Relaxed surfaces of SrNa4C3N6 (Im-3m)

Miller indices refer to the conventional cell with roughly a = 7.4 Å. A slab's termination, or an adsorbate's site, needn't be the most stable one. Unless it was free, the lattice is the bulk crystal's, which may come from another functional.

A (100) slab (9 C, 18 N, 12 Na and 3 Sr atoms), relaxed in r2SCAN:
42
Lattice="7.417 0 0 0 7.417 0 0 0 26.5255" pbc="T T F"
N 0 0 8.321
Na 5.849 1.568 8.352
Na 1.568 5.849 8.352
C 0 0 9.544
Sr 3.708 3.708 9.583
C 3.708 0 9.661
N 3.868 1.219 9.668
N 6.198 3.549 9.668
C 0 3.708 9.661
N 1.219 3.868 9.668
N 3.549 6.198 9.668
N 0 0 10.788
Na 1.784 1.784 11.311
Na 5.633 5.633 11.311
Na 5.532 1.885 11.568
Na 1.885 5.532 11.568
N 3.708 3.708 12.033
Sr 0 0 13.263
N 2.481 0 13.263
C 3.708 0 13.263
N 4.936 0 13.263
N 0 2.481 13.263
C 0 3.708 13.263
C 3.708 3.708 13.263
N 0 4.936 13.263
N 3.708 3.708 14.492
Na 1.885 1.885 14.958
Na 5.532 5.532 14.958
Na 5.633 1.784 15.215
Na 1.784 5.633 15.215
N 0 0 15.737
C 3.708 0 16.864
N 3.549 1.219 16.858
N 1.219 3.549 16.858
C 0 3.708 16.864
Sr 3.708 3.708 16.943
N 6.198 3.868 16.858
N 3.868 6.198 16.858
C 0 0 16.982
N 0 0 18.204
Na 1.568 1.568 18.174
Na 5.849 5.849 18.174

A (100) slab (9 C, 18 N, 12 Na and 3 Sr atoms), relaxed in r2SCAN with the first 14 atoms held:
42
Lattice="7.417 0 0 0 7.417 0 0 0 27.7539" pbc="T T F"
N 3.708 3.708 12.637
Na 1.854 1.854 13.263
Na 5.563 1.854 13.263
Na 1.854 5.563 13.263
Na 5.563 5.563 13.263
N 0 0 13.889
C 0 0 15.117
C 3.708 0 15.117
N 3.708 1.228 15.117
C 0 3.708 15.117
N 1.228 3.708 15.117
Sr 3.708 3.708 15.117
N 6.189 3.708 15.117
N 3.708 6.189 15.117
Sr 3.708 3.707 7.433
N 3.708 1.23 8.089
C 0 3.707 8.074
N 1.232 3.707 8.091
N 6.185 3.707 8.091
N 3.708 6.184 8.089
C 3.708 7.416 8.072
Na 2.051 2.049 9.608
Na 5.366 2.049 9.608
Na 2.051 5.366 9.607
Na 5.366 5.366 9.607
N 3.708 3.707 10.181
N 2.478 0 11.418
C 3.708 0 11.411
N 4.939 0 11.418
N 0 2.478 11.425
C 0 3.708 11.417
C 3.708 3.707 11.402
N 0 4.938 11.422
Sr 0 7.416 11.43
N 0 0.016 16.352
Na 1.888 1.704 16.841
Na 5.529 1.704 16.841
Na 1.85 5.815 16.839
Na 5.567 5.815 16.839
N 3.708 2.863 17.655
C 3.708 4.072 17.948
N 3.708 5.285 18.121

A (310) slab (15 C, 30 N, 20 Na and 5 Sr atoms), relaxed in r2SCAN with the first 36 atoms held:
70
Lattice="7.417 0 0 -3.7085 11.7273 0 0 0 29.4654" pbc="T T F"
N 3.708 0.784 12.384
Sr 0 4.691 12.391
N 2.48 4.691 12.391
C 3.708 4.691 12.391
N 4.937 4.691 12.391
N 3.708 8.598 12.398
Na -1.854 10.555 12.391
Na 1.854 10.555 12.391
N 0 7.044 13.175
Na 1.854 2.345 13.564
Na 5.563 2.345 13.564
C 0 8.209 13.564
C 3.708 8.209 13.564
N 0 9.375 13.952
C 0 0 14.736
N 1.228 0 14.736
Sr 3.708 0 14.736
N 6.189 0 14.736
N 0 3.907 14.744
Na -1.854 5.864 14.736
Na 1.854 5.864 14.736
N 3.708 7.821 14.729
N 3.708 2.353 15.521
C 0 3.518 15.909
C 3.708 3.518 15.909
Na -1.854 9.382 15.909
Na 1.854 9.382 15.909
N 3.708 4.684 16.298
Na 1.854 1.173 17.082
Na 5.563 1.173 17.082
N 0 3.13 17.075
N -1.228 7.036 17.082
C 0 7.036 17.082
N 1.228 7.036 17.082
Sr 3.708 7.036 17.082
N 0 10.943 17.089
Sr 3.708 2.487 7.61
C 0 1.988 7.939
N 1.235 1.983 7.958
N 6.182 1.983 7.958
N 3.708 4.475 8.909
Na 1.883 0.109 9.332
Na 5.534 0.109 9.332
C 3.708 5.629 9.335
N 3.708 6.762 9.793
N 3.708 1.457 10.011
Sr 3.708 9.187 9.961
N -1.231 9.591 10.147
C 0 9.579 10.139
N 1.231 9.591 10.147
Na 2.005 3.234 10.154
Na 5.412 3.234 10.154
N 3.708 11.704 10.834
C 0 1.166 11.149
C 3.708 1.12 11.206
N 0 2.364 11.448
Na -2.023 7.129 11.607
Na 2.023 7.129 11.607
N 3.708 9.483 17.5
C 3.708 10.696 17.807
N 0 0.142 18.109
Na 1.779 4.609 18.091
Na 5.638 4.609 18.091
C 0 10.434 18.233
N 3.708 5.121 19.272
N 0 9.93 19.332
Na -2.052 8.967 19.475
Na 2.052 8.967 19.475
C 3.708 6.274 19.711
N 3.708 7.467 19.995
